Relaxed structures from a DFT study of CH3CH2CH adsorbed on Pt(111)

They can include metastable forms and reference structures, such as a clean host or a free molecule. Learned potentials proposed many of the starting structures, and made any amorphous part.

A slab (C3H6Pt76), relaxed in rev-vdW-DF2 with the first 38 atoms held:
85
Lattice="12.1874 0 0 -6.0937 10.5546 0 0 0 25" pbc="T T F"
Pt 0 0 6
Pt 4.811 0.555 6
Pt 9.622 1.111 6
Pt 2.245 1.667 6
Pt 7.056 2.222 6
Pt -0.321 2.777 6
Pt 4.49 3.333 6
Pt 9.301 3.889 6
Pt 1.924 4.444 6
Pt 6.735 5 6
Pt -0.641 5.555 6
Pt 4.169 6.111 6
Pt -3.207 6.666 6
Pt 1.604 7.222 6
Pt 6.414 7.777 6
Pt -0.962 8.333 6
Pt 3.849 8.888 6
Pt -3.528 9.444 6
Pt 1.283 9.999 6
Pt 3.207 0.37 8.283
Pt 8.018 0.926 8.283
Pt 0.641 1.481 8.283
Pt 5.452 2.037 8.283
Pt 10.263 2.592 8.283
Pt 2.886 3.148 8.283
Pt 7.697 3.703 8.283
Pt 0.321 4.259 8.283
Pt 5.132 4.814 8.283
Pt -2.245 5.37 8.283
Pt 2.566 5.925 8.283
Pt 7.377 6.481 8.283
Pt 0 7.036 8.283
Pt 4.811 7.592 8.283
Pt -2.566 8.147 8.283
Pt 2.245 8.703 8.283
Pt -5.132 9.258 8.283
Pt -0.321 9.814 8.283
Pt 4.49 10.369 8.283
Pt 1.6 0.19 10.543
Pt 6.414 0.748 10.541
Pt 3.831 1.858 10.544
Pt 6.097 3.516 10.545
Pt 3.529 4.624 10.536
Pt 0.969 5.741 10.532
Pt 5.797 6.281 10.543
Pt -1.604 6.856 10.532
Pt 3.221 7.4 10.536
Pt -4.163 7.954 10.537
Pt 0.643 8.521 10.54
Pt 5.463 9.07 10.541
Pt -1.929 9.638 10.537
Pt 2.89 10.177 10.52
Pt 11.235 1.305 10.558
Pt 8.665 2.419 10.562
Pt 1.25 2.966 10.585
Pt -1.286 4.064 10.574
Pt 8.368 5.156 10.589
Pt 0.006 0.002 12.839
Pt 4.806 0.576 12.83
Pt 9.603 1.059 12.783
Pt 2.227 1.692 12.848
Pt 7.057 2.231 12.842
Pt 4.504 3.347 12.835
Pt 1.952 4.463 12.836
Pt -0.603 5.641 12.794
Pt 4.192 6.119 12.829
Pt -3.201 6.695 12.84
Pt 1.631 7.245 12.83
Pt 6.429 7.778 12.836
Pt -0.961 8.375 12.83
Pt 3.866 8.883 12.83
Pt -3.528 9.468 12.834
Pt 1.282 10.011 12.832
Pt 6.773 4.999 12.851
Pt -0.328 2.812 13.004
Pt 9.339 3.904 13.024
C -1.6 3.306 14.549
H 10.206 2.392 15.036
H -0.813 5.264 15.092
C -1.142 4.313 15.57
H 0.889 3.577 15.848
H -2.019 4.577 16.192
C -0.011 3.766 16.451
H -0.307 2.819 16.929
H 0.24 4.488 17.24

A slab (C3H6Pt76), relaxed in rev-vdW-DF2 with the first 38 atoms held:
85
Lattice="12.1874 0 0 -6.0937 10.5546 0 0 0 25" pbc="T T F"
Pt 0 0 6
Pt 4.811 0.555 6
Pt 9.622 1.111 6
Pt 2.245 1.667 6
Pt 7.056 2.222 6
Pt -0.321 2.777 6
Pt 4.49 3.333 6
Pt 9.301 3.889 6
Pt 1.924 4.444 6
Pt 6.735 5 6
Pt -0.641 5.555 6
Pt 4.169 6.111 6
Pt -3.207 6.666 6
Pt 1.604 7.222 6
Pt 6.414 7.777 6
Pt -0.962 8.333 6
Pt 3.849 8.888 6
Pt -3.528 9.444 6
Pt 1.283 9.999 6
Pt 3.207 0.37 8.283
Pt 8.018 0.926 8.283
Pt 0.641 1.481 8.283
Pt 5.452 2.037 8.283
Pt 10.263 2.592 8.283
Pt 2.886 3.148 8.283
Pt 7.697 3.703 8.283
Pt 0.321 4.259 8.283
Pt 5.132 4.814 8.283
Pt -2.245 5.37 8.283
Pt 2.566 5.925 8.283
Pt 7.377 6.481 8.283
Pt 0 7.036 8.283
Pt 4.811 7.592 8.283
Pt -2.566 8.147 8.283
Pt 2.245 8.703 8.283
Pt -5.132 9.258 8.283
Pt -0.321 9.814 8.283
Pt 4.49 10.369 8.283
Pt 1.621 0.183 10.538
Pt 6.436 0.742 10.538
Pt 3.86 1.855 10.536
Pt 6.112 3.517 10.54
Pt 3.54 4.627 10.533
Pt 0.982 5.745 10.538
Pt 5.805 6.286 10.534
Pt -1.585 6.851 10.537
Pt 3.232 7.417 10.537
Pt -4.144 7.947 10.54
Pt 0.67 8.529 10.539
Pt 5.476 9.067 10.536
Pt -1.907 9.63 10.536
Pt 11.235 1.294 10.56
Pt 8.682 2.408 10.565
Pt 1.261 2.96 10.6
Pt -1.275 4.074 10.562
Pt 8.375 5.156 10.575
Pt 2.921 10.212 10.572
Pt 4.854 0.555 12.832
Pt 2.334 1.653 12.845
Pt 7.048 2.228 12.827
Pt 4.531 3.352 12.839
Pt 2.011 4.486 12.844
Pt 6.767 5.015 12.845
Pt -0.575 5.613 12.819
Pt 4.223 6.128 12.827
Pt -3.161 6.674 12.843
Pt 1.663 7.245 12.834
Pt 6.464 7.774 12.835
Pt -0.916 8.352 12.83
Pt 3.898 8.9 12.837
Pt -3.473 9.441 12.834
Pt 1.323 10.01 12.841
Pt -6.018 10.518 12.822
Pt 9.655 1.087 12.942
Pt -0.169 2.799 12.893
Pt 9.32 3.932 12.95
C 10.152 2.587 14.209
H -0.782 2.733 14.489
H 8.607 2.416 15.659
C 9.706 2.514 15.66
H 10.077 0.391 15.976
H 9.946 3.478 16.143
H -0.736 1.434 16.413
C 10.353 1.355 16.426
H 10.022 1.364 17.473

A slab (C3H6Pt76), relaxed in rev-vdW-DF2 with the first 38 atoms held:
85
Lattice="12.1874 0 0 -6.0937 10.5546 0 0 0 25" pbc="T T F"
Pt 0 0 6
Pt 4.811 0.555 6
Pt 9.622 1.111 6
Pt 2.245 1.667 6
Pt 7.056 2.222 6
Pt -0.321 2.777 6
Pt 4.49 3.333 6
Pt 9.301 3.889 6
Pt 1.924 4.444 6
Pt 6.735 5 6
Pt -0.641 5.555 6
Pt 4.169 6.111 6
Pt -3.207 6.666 6
Pt 1.604 7.222 6
Pt 6.414 7.777 6
Pt -0.962 8.333 6
Pt 3.849 8.888 6
Pt -3.528 9.444 6
Pt 1.283 9.999 6
Pt 3.207 0.37 8.283
Pt 8.018 0.926 8.283
Pt 0.641 1.481 8.283
Pt 5.452 2.037 8.283
Pt 10.263 2.592 8.283
Pt 2.886 3.148 8.283
Pt 7.697 3.703 8.283
Pt 0.321 4.259 8.283
Pt 5.132 4.814 8.283
Pt -2.245 5.37 8.283
Pt 2.566 5.925 8.283
Pt 7.377 6.481 8.283
Pt 0 7.036 8.283
Pt 4.811 7.592 8.283
Pt -2.566 8.147 8.283
Pt 2.245 8.703 8.283
Pt -5.132 9.258 8.283
Pt -0.321 9.814 8.283
Pt 4.49 10.369 8.283
Pt 6.412 0.732 10.535
Pt 3.852 1.848 10.532
Pt 8.683 2.389 10.543
Pt 1.281 2.962 10.531
Pt 6.108 3.507 10.534
Pt -1.277 4.061 10.538
Pt 3.528 4.628 10.538
Pt 8.349 5.178 10.541
Pt 0.955 5.747 10.535
Pt 5.775 6.285 10.518
Pt -1.608 6.853 10.543
Pt 3.206 7.411 10.541
Pt 0.621 8.523 10.544
Pt 2.888 10.181 10.543
Pt 1.6 0.17 10.582
Pt 11.256 1.264 10.589
Pt -4.159 7.971 10.558
Pt 5.457 9.085 10.56
Pt -1.964 9.629 10.59
Pt 4.84 0.569 12.836
Pt 2.276 1.74 12.794
Pt 7.077 2.222 12.828
Pt -0.319 2.804 12.842
Pt 4.513 3.351 12.823
Pt 9.312 3.883 12.837
Pt 1.923 4.482 12.826
Pt 6.751 4.981 12.83
Pt -0.644 5.574 12.834
Pt 4.16 6.114 12.832
Pt -3.203 6.662 12.836
Pt 1.595 7.237 12.83
Pt 6.389 7.706 12.769
Pt -0.984 8.353 12.848
Pt 3.847 8.892 12.836
Pt 1.296 10.007 12.835
Pt 9.659 1.104 12.85
Pt 0.04 0.021 13.034
Pt -3.53 9.476 13.037
C -4.889 9.788 14.554
H 6.848 8.815 14.848
H 1.823 2.034 15.16
H 3.34 1.109 15.436
C 2.314 1.273 15.801
C -4.574 10.533 15.83
H 0.54 0.15 16.32
H -4.053 9.802 16.479
H 2.381 1.711 16.808

A slab (C3H6Pt76), relaxed in rev-vdW-DF2 with the first 38 atoms held:
85
Lattice="12.1874 0 0 -6.0937 10.5546 0 0 0 25" pbc="T T F"
Pt 0 0 6
Pt 4.811 0.555 6
Pt 9.622 1.111 6
Pt 2.245 1.667 6
Pt 7.056 2.222 6
Pt -0.321 2.777 6
Pt 4.49 3.333 6
Pt 9.301 3.889 6
Pt 1.924 4.444 6
Pt 6.735 5 6
Pt -0.641 5.555 6
Pt 4.169 6.111 6
Pt -3.207 6.666 6
Pt 1.604 7.222 6
Pt 6.414 7.777 6
Pt -0.962 8.333 6
Pt 3.849 8.888 6
Pt -3.528 9.444 6
Pt 1.283 9.999 6
Pt 3.207 0.37 8.283
Pt 8.018 0.926 8.283
Pt 0.641 1.481 8.283
Pt 5.452 2.037 8.283
Pt 10.263 2.592 8.283
Pt 2.886 3.148 8.283
Pt 7.697 3.703 8.283
Pt 0.321 4.259 8.283
Pt 5.132 4.814 8.283
Pt -2.245 5.37 8.283
Pt 2.566 5.925 8.283
Pt 7.377 6.481 8.283
Pt 0 7.036 8.283
Pt 4.811 7.592 8.283
Pt -2.566 8.147 8.283
Pt 2.245 8.703 8.283
Pt -5.132 9.258 8.283
Pt -0.321 9.814 8.283
Pt 4.49 10.369 8.283
Pt 1.624 0.167 10.543
Pt 6.409 0.741 10.531
Pt 11.236 1.286 10.535
Pt 3.853 1.838 10.54
Pt 8.66 2.403 10.538
Pt 1.291 2.954 10.54
Pt 6.088 3.522 10.537
Pt -1.279 4.066 10.525
Pt 3.524 4.628 10.542
Pt 8.337 5.186 10.54
Pt 5.754 6.297 10.544
Pt -4.17 7.957 10.543
Pt 5.449 9.063 10.537
Pt 2.893 10.179 10.53
Pt 0.971 5.747 10.562
Pt -1.6 6.86 10.564
Pt 3.173 7.405 10.583
Pt 0.637 8.505 10.571
Pt -1.899 9.596 10.587
Pt 4.817 0.569 12.842
Pt 9.642 1.122 12.83
Pt 2.257 1.654 12.838
Pt 7.052 2.249 12.83
Pt -0.307 2.755 12.831
Pt 4.487 3.345 12.835
Pt 9.289 3.886 12.831
Pt 1.931 4.429 12.836
Pt 6.723 5.008 12.831
Pt -0.667 5.487 12.79
Pt 4.145 6.125 12.847
Pt -3.22 6.664 12.836
Pt 6.419 7.781 12.835
Pt 3.866 8.898 12.838
Pt 1.318 10.075 12.788
Pt -6.076 10.551 12.829
Pt -3.496 9.432 12.85
Pt 1.594 7.248 13.004
Pt -0.93 8.338 13.019
C 0.327 7.765 14.544
H -0.58 5.845 15.039
H 0.728 8.66 15.053
C -0.107 6.724 15.54
H 1.808 5.72 15.803
H -0.901 7.172 16.168
C 1.056 6.24 16.415
H 1.55 7.085 16.919
H 0.691 5.544 17.184
